Relaxed crystal structures

Cs2KPdF6 (I4/mmm), relaxed in r2SCAN:
{"group": "I4/mmm", "cell": {"a": 6.366, "c": 9.434}, "sites": [["Cs", "4d", 0, 0.5, 0.25], ["K", "2a", 0, 0, 0], ["Pd", "2b", 0, 0, 0.5], ["F", "4e", 0, 0, 0.2684], ["F", "8h", 0.2817, 0.2817, 0]]}

K2AgPdF6 (I4/m), relaxed in r2SCAN:
{"group": "I4/m", "cell": {"a": 5.964, "c": 8.788}, "sites": [["K", "4d", 0, 0.5, 0.25], ["Pd", "2a", 0, 0, 0], ["Ag", "2b", 0, 0, 0.5], ["F", "4e", 0, 0, 0.2441], ["F", "8h", 0.2888, 0.1774, 0]]}
